Relaxed point defects in SnGa3MgP5 (P1)

Each is one defect in a periodic cell, named by the atoms that it adds and removes. Nearby atoms may have rearranged, and its site needn't be the most stable one. Unless it was free, the lattice is the bulk crystal's, which may come from another functional.

One P vacancy (Ga24Mg8P39Sn8, charge +3), loosely relaxed in r2SCAN:
79
Lattice="-8.2398 -6.4862 -6.4966 8.2416 6.4862 -6.4988 4.4738 -12.9487 -0.0006" pbc="T T T"
P 1.438 -10.489 -10.622
P -0.748 -4.03 -10.616
P 2.287 -6.396 -10.501
P 2.837 -2.568 -10.478
P 0.16 0.077 -10.521
Ga -0.054 -12.104 -9.75
Ga -2.211 -5.637 -9.755
Mg -1.448 -1.795 -9.777
Mg 0.752 -8.251 -9.71
Ga 1.392 -4.314 -9.723
Sn 5.203 -2.942 -9.716
Ga 2.308 -0.405 -9.681
Ga 3.319 -11.258 -9.616
Sn 7.92 -9.602 -9.626
Ga 4.368 -6.294 -9.615
P -3.694 -13.214 -7.365
P -0.019 -12.127 -7.357
P 3.549 -10.781 -7.379
P -5.91 -6.801 -7.375
P 4.55 -6.754 -7.379
P -2.236 -5.661 -7.366
P 1.332 -4.29 -7.369
P 6.001 0.816 -7.352
P 8.213 -5.65 -7.336
P 2.335 -0.313 -7.345
P -0.616 -15.993 -7.217
P -2.896 -9.485 -7.221
P 7.63 -9.508 -7.196
P 0.696 -8.311 -7.213
P 5.351 -3.009 -7.209
P -1.512 -1.828 -7.242
P 8.933 -1.818 -7.231
P 6.686 4.642 -7.246
Mg -3.026 -15.54 -6.977
Ga 0.781 -14.217 -6.561
Ga -2.182 -11.608 -6.567
Mg 5.208 -9.058 -6.551
Ga -4.401 -5.197 -6.575
Sn 4.484 -12.936 -6.461
Mg -5.271 -9.071 -6.502
Ga -1.488 -7.743 -6.509
Ga 9.017 -7.705 -6.467
Sn 2.192 -6.447 -6.463
Ga 6.059 -5.133 -6.52
Ga -0.822 -3.985 -6.462
Ga 9.628 -3.956 -6.482
Mg 2.97 -2.598 -6.498
Ga 6.758 -1.264 -6.482
Ga 3.844 1.269 -6.506
Ga 7.417 2.502 -6.467
Ga 1.385 -10.442 -6.443
P 0.639 -14.135 -4.172
P -4.385 -5.338 -4.154
P -2.151 -11.656 -4.149
P 1.503 -10.508 -4.097
P -1.52 -7.7 -4.138
P 8.94 -7.678 -4.106
P 6.021 -5.223 -4.126
P -0.736 -4.009 -4.111
P 6.706 -1.227 -4.119
P 3.824 1.214 -4.117
P 4.578 -12.852 -3.959
P 5.087 -9.02 -3.991
P 2.319 -6.383 -3.962
P 2.833 -2.556 -3.988
Ga 3.666 -10.806 -3.25
Sn 7.464 -9.506 -3.26
Mg 0.781 -8.255 -3.258
Ga 4.503 -6.822 -3.253
Mg -1.451 -1.762 -3.279
Ga 0.016 -12.063 -3.197
Ga -2.148 -5.64 -3.234
Ga 1.426 -4.317 -3.243
Sn 5.183 -2.993 -3.237
Ga 2.291 -0.383 -3.24
P 3.532 -10.791 -0.868
P 1.322 -4.263 -0.883
Sn 4.465 -12.95 -0.041
Sn 2.2 -6.424 -0.029

One P vacancy (Ga24Mg8P39Sn8, charge -3), relaxed in r2SCAN:
79
Lattice="-8.2398 -6.4862 -6.4966 8.2416 6.4862 -6.4988 4.4738 -12.9487 -0.0006" pbc="T T T"
P 1.511 -10.501 -10.609
P -0.713 -4.056 -10.575
P 2.779 -2.633 -10.627
P 5.101 -9.043 -10.463
P 0.102 0.079 -10.497
P 2.37 -6.453 -10.431
Ga 0.003 -12.082 -9.757
Mg 0.783 -8.25 -9.76
Sn 5.141 -3.026 -9.791
Mg -1.447 -1.812 -9.788
Ga 2.291 -0.436 -9.803
Ga 3.675 -10.819 -9.745
Sn 7.456 -9.516 -9.73
Ga 4.521 -6.849 -9.706
Ga -2.193 -5.625 -9.732
Ga 1.433 -4.412 -9.697
P -0.025 -12.142 -7.355
P 3.568 -10.759 -7.371
P -5.93 -6.932 -7.372
P 8.191 -5.589 -7.354
P 2.378 -0.28 -7.423
P -3.671 -13.321 -7.35
P 4.573 -6.774 -7.345
P -2.251 -5.695 -7.328
P 1.341 -4.314 -7.343
P 5.34 -2.967 -7.266
P 6.177 0.932 -7.338
P -0.637 -16.036 -7.217
P -3.117 -9.547 -7.211
P 7.611 -9.486 -7.21
P 0.629 -8.339 -7.227
P -1.516 -1.841 -7.236
P 9.002 -1.737 -7.201
P 6.65 4.696 -7.206
Mg -5.844 -9.529 -6.803
Ga -2.232 -11.663 -6.584
Mg 2.969 -2.567 -6.558
Ga 3.956 1.336 -6.562
Mg -3.012 -15.54 -6.491
Ga 0.759 -14.243 -6.496
Sn 4.504 -12.922 -6.503
Sn -6.067 -12.602 -6.523
Ga 1.394 -10.455 -6.459
Mg 5.223 -9.052 -6.516
Ga -1.591 -7.829 -6.491
Ga 8.974 -7.67 -6.505
Ga -4.435 -5.263 -6.545
Ga 6.022 -5.107 -6.535
Ga 9.654 -3.898 -6.481
Ga 6.799 -1.226 -6.53
Ga 7.878 2.665 -6.497
Sn 2.212 -6.479 -6.413
Ga -0.804 -4.001 -6.397
P 0.697 -14.179 -4.113
P -2.197 -11.736 -4.145
P 1.5 -10.476 -4.097
P -1.553 -7.734 -4.119
P 8.929 -7.679 -4.117
P -4.399 -5.282 -4.126
P 6.035 -5.22 -4.123
P -0.653 -4.032 -4.051
P 2.864 -2.483 -4.081
P 6.706 -1.228 -4.127
P 3.845 1.258 -4.135
P 5.079 -9.021 -3.997
P 0.112 0.085 -3.98
P 2.326 -6.288 -3.909
Ga -0.003 -12.078 -3.257
Ga 3.675 -10.803 -3.255
Ga 2.322 -0.355 -3.259
Sn 7.437 -9.485 -3.244
Mg 0.797 -8.196 -3.23
Ga 4.492 -6.836 -3.205
Ga -2.165 -5.611 -3.24
Sn 5.165 -2.984 -3.25
Mg -1.453 -1.8 -3.236
Ga 1.524 -4.174 -2.843
P 3.58 -10.732 -0.885
Sn 4.441 -12.918 -0.036

One P vacancy (Ga24Mg8P39Sn8, charge +1), loosely relaxed in r2SCAN:
79
Lattice="-8.2398 -6.4862 -6.4966 8.2416 6.4862 -6.4988 4.4738 -12.9487 -0.0006" pbc="T T T"
P 1.479 -10.488 -10.622
P -0.719 -4.052 -10.615
P 2.326 -6.409 -10.496
P 2.856 -2.562 -10.482
P 0.144 0.018 -10.516
Sn 7.078 -9.43 -9.944
Ga 0 -12.129 -9.752
Ga -2.235 -5.628 -9.765
Mg -1.474 -1.825 -9.774
Mg 0.762 -8.252 -9.716
Ga 1.432 -4.319 -9.719
Sn 5.219 -2.954 -9.727
Ga 2.346 -0.357 -9.733
Ga 3.406 -11.216 -9.632
Ga 4.445 -6.389 -9.64
P 0.004 -12.129 -7.356
P 3.577 -10.778 -7.373
P 7.555 -9.481 -7.359
P -5.906 -6.789 -7.387
P 4.579 -6.764 -7.372
P -2.253 -5.657 -7.368
P 8.256 -5.652 -7.368
P 1.345 -4.291 -7.361
P 2.341 -0.312 -7.371
P 5.981 0.836 -7.364
P -3.638 -13.317 -7.307
P -0.621 -15.976 -7.215
P -2.889 -9.494 -7.231
P 0.705 -8.305 -7.206
P 5.363 -3.017 -7.214
P -1.529 -1.826 -7.241
P 8.94 -1.817 -7.233
P 6.688 4.633 -7.25
Ga -2.172 -11.624 -6.572
Ga 3.797 1.36 -6.584
Ga 0.771 -14.209 -6.469
Mg -5.265 -9.056 -6.51
Mg 5.255 -9.068 -6.526
Ga 8.961 -7.768 -6.541
Ga -1.489 -7.736 -6.497
Sn 2.224 -6.448 -6.459
Ga -4.416 -5.182 -6.517
Ga 6.105 -5.143 -6.532
Ga -0.824 -3.979 -6.467
Ga 9.67 -3.966 -6.492
Mg 2.982 -2.582 -6.506
Ga 6.754 -1.247 -6.498
Sn 0.018 0 -6.465
Ga 7.427 2.496 -6.474
Mg -2.937 -15.57 -6.36
Ga 1.413 -10.445 -6.437
P -2.115 -11.656 -4.155
P 8.936 -7.707 -4.155
P 3.811 1.246 -4.16
P 0.649 -14.239 -4.118
P 1.525 -10.493 -4.083
P -1.546 -7.657 -4.125
P -4.447 -5.195 -4.127
P 6.055 -5.242 -4.118
P -0.718 -4.024 -4.117
P 6.708 -1.223 -4.123
P 4.559 -12.867 -3.951
P 5.086 -9.029 -4.004
P 2.844 -2.552 -3.991
P 2.362 -6.392 -3.946
Ga 0.08 -12.142 -3.265
Mg 0.762 -8.241 -3.27
Ga -2.252 -5.571 -3.258
Ga 1.44 -4.329 -3.25
Mg -1.505 -1.799 -3.284
Ga 2.289 -0.36 -3.257
Ga 3.697 -10.786 -3.215
Sn 7.437 -9.492 -3.238
Ga 4.546 -6.869 -3.209
Sn 5.197 -3.007 -3.25
P 1.348 -4.278 -0.884
P 3.62 -10.724 -0.815
Sn 4.459 -12.954 -0.044
Sn 2.237 -6.443 -0.029

One P vacancy (Ga24Mg8P39Sn8, charge -1), loosely relaxed in r2SCAN:
79
Lattice="-8.2398 -6.4862 -6.4966 8.2416 6.4862 -6.4988 4.4738 -12.9487 -0.0006" pbc="T T T"
P 1.408 -10.457 -10.629
P -0.764 -3.949 -10.598
P 4.621 -12.645 -10.469
P 2.251 -6.343 -10.491
P 2.815 -2.532 -10.485
Sn 7.258 -9.512 -9.961
Ga 4.375 -7.238 -9.892
Ga 3.588 -10.57 -9.778
Mg 0.711 -8.202 -9.778
Ga -2.234 -5.589 -9.766
Sn 5.172 -3.117 -9.759
Mg -1.434 -1.642 -9.786
Ga -0.008 -12.108 -9.748
Ga 1.395 -4.291 -9.74
Ga 2.335 -0.31 -9.749
P 4.562 -6.845 -7.467
P 0.008 -12.138 -7.353
P 3.598 -10.683 -7.397
P -5.902 -6.776 -7.38
P -2.239 -5.65 -7.368
P 8.241 -5.653 -7.381
P 1.356 -4.294 -7.371
P 2.343 -0.289 -7.37
P 6.001 0.83 -7.359
P -3.664 -13.353 -7.289
P 7.6 -9.478 -7.339
P -1.507 -1.818 -7.254
P 8.929 -1.81 -7.265
P -2.887 -9.525 -7.224
P 0.698 -8.301 -7.242
P 5.347 -3.044 -7.236
P 6.723 4.686 -7.213
P -0.699 -15.961 -7.129
Ga 6.049 -5.205 -6.59
Ga 3.815 1.371 -6.563
Sn -3.759 -19.364 -6.481
Ga 0.786 -14.222 -6.461
Sn 4.476 -12.882 -6.508
Ga -2.177 -11.675 -6.523
Ga 1.43 -10.433 -6.462
Mg -5.269 -9.054 -6.511
Mg 5.286 -9.038 -6.483
Ga -1.487 -7.754 -6.499
Ga 8.975 -7.753 -6.515
Sn 2.266 -6.471 -6.506
Ga -4.398 -5.171 -6.505
Ga -0.798 -3.977 -6.462
Ga 9.642 -3.951 -6.488
Mg 2.977 -2.571 -6.518
Ga 6.747 -1.267 -6.513
Sn 10.449 0.045 -6.49
Ga 7.432 2.522 -6.465
Mg -3.014 -15.522 -5.986
P 0.749 -14.218 -4.112
P -2.248 -11.884 -4.13
P 1.515 -10.525 -4.098
P -1.531 -7.806 -4.128
P 8.927 -7.689 -4.125
P -4.32 -5.285 -4.124
P 6.033 -5.256 -4.146
P -0.718 -4.06 -4.107
P 6.649 -1.203 -4.137
P 3.809 1.268 -4.133
P 4.575 -12.857 -3.973
P 5.091 -9.035 -3.975
P 2.354 -6.404 -3.976
P 2.839 -2.549 -3.992
Ga 0.005 -12.159 -3.299
Mg 0.787 -8.277 -3.292
Ga -2.177 -5.698 -3.266
Ga 1.444 -4.341 -3.262
Mg -1.447 -1.801 -3.256
Ga 2.292 -0.351 -3.252
Ga 3.688 -10.79 -3.188
Sn 7.428 -9.476 -3.169
Ga 4.528 -6.88 -3.188
Sn 5.188 -3.027 -3.249
P 1.346 -4.277 -0.893
P 3.625 -10.662 -0.785

One P vacancy (Ga24Mg8P39Sn8, charge +2, atomic moments summing to 0.5 μB), loosely relaxed in r2SCAN:
79
Lattice="-8.2398 -6.4862 -6.4966 8.2416 6.4862 -6.4988 4.4738 -12.9487 -0.0006" pbc="T T T"
P 1.462 -10.491 -10.621
P -0.735 -4.043 -10.612
P 2.31 -6.404 -10.495
P 2.85 -2.578 -10.482
P 0.158 0.043 -10.516
Ga -0.028 -12.116 -9.75
Sn 7.384 -9.512 -9.782
Ga -2.224 -5.637 -9.757
Mg -1.462 -1.808 -9.774
Mg 0.759 -8.254 -9.714
Ga 1.412 -4.32 -9.719
Sn 5.217 -2.948 -9.724
Ga 2.341 -0.392 -9.716
Ga 3.368 -11.24 -9.621
Ga 4.407 -6.333 -9.616
P -0.004 -12.121 -7.359
P 3.57 -10.776 -7.374
P -5.908 -6.795 -7.385
P 4.563 -6.763 -7.368
P -2.243 -5.66 -7.364
P 8.233 -5.649 -7.355
P 1.337 -4.287 -7.364
P 2.341 -0.316 -7.363
P 5.991 0.829 -7.355
P -3.671 -13.245 -7.345
P 7.601 -9.497 -7.251
P -0.596 -15.99 -7.214
P -2.89 -9.487 -7.226
P 0.7 -8.305 -7.21
P 5.356 -3.013 -7.214
P -1.522 -1.823 -7.24
P 8.937 -1.816 -7.233
P 6.688 4.634 -7.246
Mg -2.987 -15.554 -6.774
Ga -2.172 -11.61 -6.568
Ga 0.776 -14.198 -6.502
Mg -5.266 -9.062 -6.507
Mg 5.247 -9.068 -6.518
Ga -1.488 -7.738 -6.5
Ga 8.987 -7.735 -6.507
Sn 2.206 -6.445 -6.459
Ga -4.407 -5.203 -6.529
Ga 6.08 -5.138 -6.528
Ga -0.826 -3.978 -6.464
Ga 9.643 -3.962 -6.486
Mg 2.977 -2.588 -6.5
Ga 6.753 -1.254 -6.492
Sn 0.019 0.004 -6.464
Ga 3.818 1.315 -6.546
Ga 7.422 2.499 -6.468
Ga 1.404 -10.438 -6.442
P -2.13 -11.66 -4.151
P 0.651 -14.181 -4.143
P 1.519 -10.49 -4.093
P -1.541 -7.664 -4.129
P 8.941 -7.688 -4.136
P -4.41 -5.276 -4.135
P 6.039 -5.23 -4.123
P -0.72 -4.019 -4.115
P 6.71 -1.225 -4.123
P 3.818 1.23 -4.139
P 4.56 -12.872 -3.955
P 5.091 -9.03 -3.982
P 2.348 -6.39 -3.953
P 2.839 -2.553 -3.988
Mg 0.768 -8.242 -3.265
Mg -1.49 -1.799 -3.271
Ga 2.288 -0.37 -3.251
Ga 0.059 -12.099 -3.24
Ga 3.682 -10.805 -3.237
Sn 7.462 -9.497 -3.249
Ga 4.532 -6.847 -3.234
Ga -2.206 -5.586 -3.237
Ga 1.44 -4.324 -3.245
Sn 5.191 -2.998 -3.243
P 3.563 -10.776 -0.851
P 1.335 -4.269 -0.883
Sn 2.215 -6.431 -0.026
Sn -0.01 -0.012 -0.038

One P vacancy (Ga24Mg8P39Sn8, charge -2, atomic moments summing to 0.5 μB), loosely relaxed in r2SCAN:
79
Lattice="-8.2398 -6.4862 -6.4966 8.2416 6.4862 -6.4988 4.4738 -12.9487 -0.0006" pbc="T T T"
Sn 4.479 -12.897 -12.964
Sn 2.212 -6.441 -12.978
P 1.437 -10.502 -10.618
P -0.76 -3.97 -10.597
P 4.608 -12.772 -10.465
P 2.287 -6.355 -10.485
P 2.838 -2.548 -10.483
Ga 4.502 -7.19 -10.018
Ga 3.73 -10.542 -9.896
Sn 7.192 -9.509 -9.915
Ga -0.015 -12.104 -9.757
Mg 0.755 -8.237 -9.793
Ga -2.232 -5.598 -9.762
Sn 5.208 -3.052 -9.762
Mg -1.453 -1.686 -9.771
Ga 2.325 -0.338 -9.759
Ga 1.409 -4.314 -9.75
P 4.57 -6.854 -7.52
P -0.001 -12.138 -7.357
P 3.6 -10.704 -7.447
P -5.904 -6.781 -7.374
P 8.235 -5.658 -7.385
P -2.25 -5.644 -7.363
P 1.35 -4.295 -7.376
P 2.331 -0.295 -7.371
P 5.994 0.829 -7.356
P -3.663 -13.351 -7.289
P 7.588 -9.479 -7.306
P 8.934 -1.817 -7.264
P -2.886 -9.515 -7.236
P 0.702 -8.307 -7.248
P 5.349 -3.041 -7.234
P -1.531 -1.822 -7.237
P 6.709 4.679 -7.221
P -0.757 -15.958 -7.096
Ga 6.036 -5.222 -6.603
Ga 3.805 1.364 -6.556
Sn 4.459 -12.873 -6.508
Ga -2.176 -11.66 -6.522
Ga 1.454 -10.447 -6.475
Mg -5.266 -9.058 -6.508
Mg 5.249 -9.052 -6.495
Ga 8.967 -7.755 -6.5
Ga -1.481 -7.746 -6.502
Sn 2.28 -6.475 -6.531
Ga -4.415 -5.161 -6.491
Ga -0.804 -3.971 -6.461
Ga 9.634 -3.966 -6.463
Mg 2.974 -2.572 -6.524
Ga 6.753 -1.27 -6.511
Ga 7.424 2.523 -6.464
Ga 0.753 -14.228 -6.45
Mg -3.092 -15.492 -5.854
P 6.019 -5.267 -4.153
P 0.715 -14.224 -4.099
P -2.21 -11.768 -4.134
P 1.534 -10.519 -4.103
P -1.511 -7.741 -4.129
P 8.913 -7.7 -4.109
P -4.342 -5.274 -4.11
P -0.717 -4.027 -4.104
P 6.677 -1.206 -4.134
P 3.806 1.262 -4.123
P 4.578 -12.852 -3.967
P 5.081 -9.034 -3.976
P 2.345 -6.4 -3.993
P 2.845 -2.55 -3.995
Ga 0.016 -12.139 -3.307
Mg 0.793 -8.274 -3.293
Ga -2.189 -5.657 -3.267
Ga 1.442 -4.339 -3.264
Sn 5.201 -3.026 -3.261
Mg -1.466 -1.775 -3.261
Ga 3.693 -10.786 -3.163
Ga 4.515 -6.876 -3.182
Ga 2.291 -0.358 -3.244
Sn 7.41 -9.479 -3.148
P 1.341 -4.279 -0.893
P 3.626 -10.666 -0.762

One Mg vacancy (Ga24Mg7P40Sn8, charge -2), relaxed in r2SCAN:
79
Lattice="-8.2398 -6.4862 -6.4966 8.2416 6.4862 -6.4988 4.4738 -12.9487 -0.0006" pbc="T T T"
P 5.067 -9.034 -10.666
P 1.522 -10.506 -10.62
P -0.738 -4.02 -10.6
P 4.566 -12.848 -10.486
P 2.355 -6.395 -10.489
P 2.84 -2.556 -10.476
Ga 0.038 -12.096 -9.754
Ga 3.715 -10.747 -9.761
Sn 7.347 -9.461 -9.772
Mg 0.788 -8.257 -9.784
Ga 4.542 -6.922 -9.765
Ga 1.434 -4.351 -9.75
Mg -1.472 -1.757 -9.771
Ga 2.276 -0.35 -9.754
Ga -2.236 -5.615 -9.749
Sn 5.207 -3.034 -9.749
P -0.014 -12.141 -7.352
P 3.574 -10.754 -7.377
P -5.921 -6.772 -7.362
P 4.567 -6.78 -7.383
P 8.234 -5.642 -7.359
P 1.338 -4.286 -7.376
P 2.325 -0.298 -7.377
P 5.985 0.833 -7.351
P -3.59 -13.472 -7.307
P -2.269 -5.651 -7.349
P -2.894 -9.522 -7.217
P 7.592 -9.486 -7.24
P 0.7 -8.304 -7.238
P 5.357 -3.018 -7.224
P -1.55 -1.827 -7.235
P 8.959 -1.817 -7.223
P 6.725 4.677 -7.222
P -0.847 -15.934 -7.145
Ga -2.226 -11.716 -6.571
Ga -4.46 -5.082 -6.563
Ga 0.695 -14.28 -6.522
Sn -5.91 -12.962 -6.522
Sn 4.456 -12.915 -6.48
Ga 1.415 -10.46 -6.458
Mg -5.278 -9.051 -6.512
Mg 5.217 -9.054 -6.509
Ga -1.494 -7.749 -6.502
Ga 8.998 -7.74 -6.503
Sn 2.24 -6.449 -6.48
Ga 6.063 -5.167 -6.531
Ga -0.826 -3.97 -6.468
Ga 9.734 -3.978 -6.498
Mg 2.971 -2.573 -6.511
Ga 6.776 -1.26 -6.503
Ga 3.81 1.332 -6.529
Ga 7.428 2.521 -6.464
P 0.686 -14.196 -4.133
P -2.192 -11.748 -4.134
P 1.509 -10.502 -4.099
P -1.548 -7.701 -4.12
P 8.917 -7.708 -4.123
P 6.056 -5.251 -4.114
P -4.44 -5.221 -4.131
P -0.737 -4.022 -4.104
P 6.695 -1.216 -4.12
P 3.8 1.259 -4.113
P 4.563 -12.85 -3.961
P 5.075 -9.036 -4.002
P 2.356 -6.392 -3.961
P 2.835 -2.557 -3.983
Ga 0.019 -12.11 -3.266
Mg 0.774 -8.251 -3.257
Ga -2.246 -5.611 -3.258
Mg -1.479 -1.767 -3.256
Ga 3.666 -10.788 -3.158
Ga 4.538 -6.865 -3.162
Ga 1.428 -4.343 -3.231
Sn 5.2 -3.023 -3.238
Ga 2.278 -0.36 -3.231
Sn 7.411 -9.472 -3.149
P 1.348 -4.303 -0.864
P 3.69 -10.587 -0.811
Sn 4.441 -12.809 -0.02

One Mg vacancy (Ga24Mg7P40Sn8, charge -1, atomic moments summing to 0.5 μB), loosely relaxed in r2SCAN:
79
Lattice="-8.2398 -6.4862 -6.4966 8.2416 6.4862 -6.4988 4.4738 -12.9487 -0.0006" pbc="T T T"
P 5.072 -9.038 -10.683
P 1.522 -10.497 -10.592
P -0.737 -4.021 -10.6
P 4.57 -12.843 -10.46
P 2.361 -6.395 -10.483
P 2.838 -2.559 -10.475
Sn 7.344 -9.47 -9.768
Mg 0.781 -8.244 -9.773
Ga 4.542 -6.934 -9.763
Mg -1.472 -1.765 -9.765
Ga 2.289 -0.356 -9.751
Ga 0.031 -12.099 -9.743
Ga 3.721 -10.739 -9.748
Ga -2.236 -5.617 -9.748
Ga 1.432 -4.353 -9.75
Sn 5.203 -3.034 -9.748
P 3.572 -10.754 -7.37
P -5.891 -6.777 -7.366
P 4.584 -6.774 -7.385
P -2.26 -5.66 -7.35
P 8.259 -5.629 -7.361
P 1.337 -4.283 -7.379
P 2.324 -0.296 -7.377
P 5.981 0.849 -7.354
P -3.627 -13.489 -7.315
P -0.018 -12.148 -7.344
P -0.854 -15.956 -7.155
P -2.891 -9.545 -7.22
P 7.605 -9.477 -7.24
P 0.702 -8.302 -7.233
P 5.357 -3.009 -7.224
P -1.562 -1.835 -7.23
P 8.943 -1.782 -7.23
P 6.722 4.699 -7.225
Ga -2.225 -11.733 -6.56
Ga -4.436 -5.084 -6.559
Sn -3.74 -19.337 -6.478
Ga 0.687 -14.28 -6.513
Sn -5.93 -12.933 -6.512
Sn 4.453 -12.919 -6.485
Ga 1.413 -10.45 -6.456
Mg -5.266 -9.058 -6.505
Mg 5.227 -9.05 -6.525
Ga -1.494 -7.759 -6.498
Ga 9.003 -7.724 -6.49
Sn 2.247 -6.44 -6.484
Ga 6.074 -5.148 -6.528
Ga -0.823 -3.975 -6.465
Mg 2.971 -2.571 -6.512
Ga 6.761 -1.243 -6.495
Ga 3.809 1.336 -6.529
Ga 7.433 2.533 -6.46
Ga 9.68 -3.909 -6.449
P 0.682 -14.205 -4.132
P -2.193 -11.753 -4.131
P 1.501 -10.499 -4.095
P -1.555 -7.702 -4.121
P 8.922 -7.701 -4.116
P 6.056 -5.253 -4.112
P -4.438 -5.222 -4.132
P -0.737 -4.025 -4.105
P 6.693 -1.216 -4.117
P 3.805 1.253 -4.118
P 4.57 -12.861 -3.961
P 5.099 -9.019 -4.018
P 2.352 -6.392 -3.968
P 2.835 -2.562 -3.986
Ga 0.017 -12.12 -3.269
Mg 0.764 -8.242 -3.265
Ga -2.247 -5.612 -3.259
Mg -1.48 -1.775 -3.262
Ga 3.689 -10.776 -3.241
Sn 7.43 -9.483 -3.158
Ga 4.525 -6.863 -3.168
Ga 1.426 -4.345 -3.236
Sn 5.197 -3.024 -3.24
Ga 2.289 -0.369 -3.236
P 3.605 -10.678 -0.877
P 1.345 -4.285 -0.872

One Ga vacancy (Ga23Mg8P40Sn8, charge -3), relaxed in r2SCAN:
79
Lattice="-8.2398 -6.4862 -6.4966 8.2416 6.4862 -6.4988 4.4738 -12.9487 -0.0006" pbc="T T T"
Sn 4.462 -12.911 -12.987
Sn 2.206 -6.43 -12.856
P 1.522 -10.484 -10.606
P -0.761 -4.015 -10.603
P 0.103 0.022 -10.475
P 5.01 -8.938 -10.386
P 2.552 -6.382 -10.425
P 2.849 -2.603 -10.446
Ga 3.745 -10.796 -9.814
Sn 7.319 -9.494 -9.804
Mg 0.893 -8.151 -9.795
Ga -2.213 -5.639 -9.759
Ga 1.427 -4.464 -9.784
Sn 5.244 -3.126 -9.782
Mg -1.488 -1.788 -9.751
Ga 2.309 -0.406 -9.767
Ga 0.025 -12.066 -9.747
P 4.527 -6.714 -7.56
P -0.021 -12.121 -7.35
P 3.583 -10.747 -7.408
P -5.911 -6.801 -7.373
P 8.184 -5.635 -7.371
P 1.336 -4.318 -7.388
P 2.325 -0.305 -7.382
P -3.694 -13.242 -7.335
P 7.571 -9.487 -7.258
P -2.258 -5.663 -7.348
P 5.987 0.824 -7.349
P -0.681 -15.972 -7.222
P -2.885 -9.503 -7.218
P 0.728 -8.278 -7.237
P 5.362 -3.036 -7.241
P -1.549 -1.831 -7.216
P 8.952 -1.817 -7.245
P 6.69 4.663 -7.238
Mg 5.168 -8.92 -6.604
Mg 2.977 -2.603 -6.55
Ga 0.732 -14.211 -6.478
Sn 4.456 -12.895 -6.499
Ga 1.428 -10.436 -6.477
Mg -5.262 -9.076 -6.467
Ga -1.46 -7.761 -6.49
Ga 8.963 -7.721 -6.528
Sn 2.341 -6.452 -6.473
Ga -4.429 -5.164 -6.523
Ga 5.965 -5.235 -6.531
Ga -0.796 -3.984 -6.473
Ga 9.629 -3.975 -6.469
Ga 6.762 -1.292 -6.512
Ga 3.806 1.337 -6.549
Ga 7.421 2.517 -6.463
Mg -3.057 -15.505 -6.374
Ga -2.174 -11.632 -6.434
P 0.66 -14.183 -4.109
P -2.262 -11.85 -4.087
P 1.529 -10.505 -4.114
P -1.545 -7.719 -4.115
P 8.926 -7.678 -4.135
P -4.406 -5.26 -4.116
P 6.052 -5.24 -4.1
P -0.738 -4.017 -4.11
P 6.735 -1.229 -4.126
P 3.813 1.232 -4.124
P 5.078 -9.007 -4.024
P 2.848 -2.571 -4.003
P 0.1 0.078 -3.974
P 2.329 -6.389 -3.942
Ga -0.063 -12.052 -3.31
Sn 7.423 -9.474 -3.252
Mg 0.772 -8.261 -3.274
Ga -2.209 -5.641 -3.257
Mg -1.503 -1.772 -3.277
Ga 3.689 -10.789 -3.247
Ga 4.514 -6.833 -3.187
Ga 1.424 -4.34 -3.225
Sn 5.22 -3.009 -3.234
Ga 2.289 -0.389 -3.25
P 3.582 -10.736 -0.872
P 1.337 -4.279 -0.866

One Ga vacancy (Ga23Mg8P40Sn8, charge -2, atomic moments summing to 0.5 μB), loosely relaxed in r2SCAN:
79
Lattice="-8.2398 -6.4862 -6.4966 8.2416 6.4862 -6.4988 4.4738 -12.9487 -0.0006" pbc="T T T"
Sn 4.456 -12.911 -12.985
Sn 2.27 -6.408 -12.914
P 1.525 -10.508 -10.609
P -0.713 -4.053 -10.605
P 2.858 -2.553 -10.46
P 0.093 0.02 -10.473
P 5.015 -8.954 -10.388
P 2.615 -6.335 -10.43
Ga 3.742 -10.808 -9.802
Sn 7.322 -9.514 -9.796
Mg 0.941 -8.2 -9.766
Ga -2.204 -5.646 -9.75
Sn 5.227 -3.076 -9.769
Mg -1.478 -1.813 -9.758
Ga 2.296 -0.376 -9.756
Ga 0.02 -12.087 -9.747
Ga 1.483 -4.384 -9.748
P 4.51 -6.711 -7.563
P -3.656 -13.267 -7.365
P 3.572 -10.75 -7.4
P -5.918 -6.786 -7.376
P 8.17 -5.638 -7.361
P 1.343 -4.305 -7.366
P 2.322 -0.301 -7.378
P -0.026 -12.117 -7.347
P 7.565 -9.489 -7.255
P -2.253 -5.66 -7.344
P 5.985 0.829 -7.347
P -0.685 -15.974 -7.228
P -2.885 -9.492 -7.23
P 0.736 -8.269 -7.23
P 5.375 -3.019 -7.234
P -1.556 -1.829 -7.223
P 8.967 -1.794 -7.208
P 6.689 4.658 -7.232
Mg 5.159 -8.924 -6.615
Ga 0.726 -14.216 -6.488
Sn 4.451 -12.898 -6.499
Ga -2.192 -11.625 -6.48
Ga 1.419 -10.433 -6.471
Mg -5.26 -9.051 -6.485
Ga -1.455 -7.755 -6.497
Ga 8.959 -7.729 -6.522
Sn 2.338 -6.443 -6.458
Ga -4.428 -5.161 -6.528
Ga 5.955 -5.226 -6.537
Ga -0.804 -3.974 -6.47
Ga 9.634 -3.972 -6.47
Mg 2.986 -2.588 -6.54
Ga 6.768 -1.268 -6.499
Ga 3.803 1.338 -6.544
Ga 7.427 2.512 -6.465
Mg -3.051 -15.532 -6.372
P 0.647 -14.203 -4.114
P -2.38 -11.829 -4.125
P 1.446 -10.533 -4.106
P -1.525 -7.72 -4.118
P 8.922 -7.699 -4.132
P -4.4 -5.265 -4.121
P 6.052 -5.248 -4.11
P -0.73 -4.02 -4.107
P 6.781 -1.224 -4.114
P 3.824 1.233 -4.125
P 5.045 -9.034 -4.037
P 2.864 -2.557 -4
P 0.093 0.072 -3.977
P 2.33 -6.391 -3.935
Ga -0.127 -12.13 -3.282
Sn 7.4 -9.486 -3.255
Ga -2.206 -5.642 -3.255
Mg -1.504 -1.777 -3.272
Ga 3.638 -10.815 -3.249
Mg 0.78 -8.263 -3.248
Ga 4.519 -6.853 -3.218
Ga 1.439 -4.331 -3.231
Sn 5.237 -3.007 -3.244
Ga 2.288 -0.377 -3.25
P 3.571 -10.74 -0.877
P 1.347 -4.268 -0.869
